Relaxed structures: Pnma MoO3(100) on I41/amd TiO2(112)

2 cells of MoO3(100) on 1 of TiO2(112), with [01-1] along [1-10]; the film is strained by +3.9% and −2.2% in the plane and −1.4% along its normal. The learned potential PET-MAD placed the film on the substrate, for up to three pairs of terminations. DFT then relaxed up to 6 Å on each side of the interface, with the rest of the substrate held and the rest of the film rigid, and the same atoms of each slab alone.

The strained slab of Pnma MoO3(100) alone (12 Mo and 36 O atoms), relaxed in r2SCAN+rVV10:
48
Lattice="5.3533 0 0 0 5.4594 0 0 0 33.6" pbc="T T F"
O 0.625 1.954 7.093
O 3.302 4.683 7.093
Mo 0.529 1.869 8.752
Mo 3.205 4.599 8.752
O 4.695 0.589 9.003
O 2.018 3.32 9.003
O 2.049 0.63 9.22
O 4.726 3.361 9.22
O 0.724 2.01 11.099
O 3.401 4.741 11.098
O 3.442 2.042 11.311
O 0.765 4.772 11.311
Mo 2.21 0.814 11.563
Mo 4.886 3.544 11.563
O 2.125 0.712 13.226
O 4.802 3.442 13.226
O 4.8 0.715 13.792
O 2.124 3.444 13.792
Mo 4.881 0.809 15.461
Mo 2.204 3.539 15.461
O 0.807 1.984 15.71
O 3.484 4.713 15.71
O 3.429 1.978 15.934
O 0.752 4.707 15.934
O 4.732 0.601 17.792
O 2.055 3.331 17.792
O 2.006 0.589 18.017
O 4.683 3.319 18.017
Mo 3.263 1.787 18.267
Mo 0.587 4.517 18.267
O 3.348 1.88 19.934
O 0.671 4.61 19.934
O 0.67 1.881 20.506
O 3.346 4.611 20.506
Mo 0.57 1.803 22.172
Mo 3.247 4.533 22.172
O 4.726 0.538 22.424
O 2.049 3.268 22.424
O 2.077 0.565 22.637
O 4.754 3.295 22.637
O 0.746 1.94 24.52
O 3.422 4.67 24.52
O 3.465 1.969 24.747
O 0.788 4.699 24.747
Mo 2.221 0.741 24.996
Mo 4.898 3.471 24.996
O 2.132 0.645 26.655
O 4.809 3.374 26.655
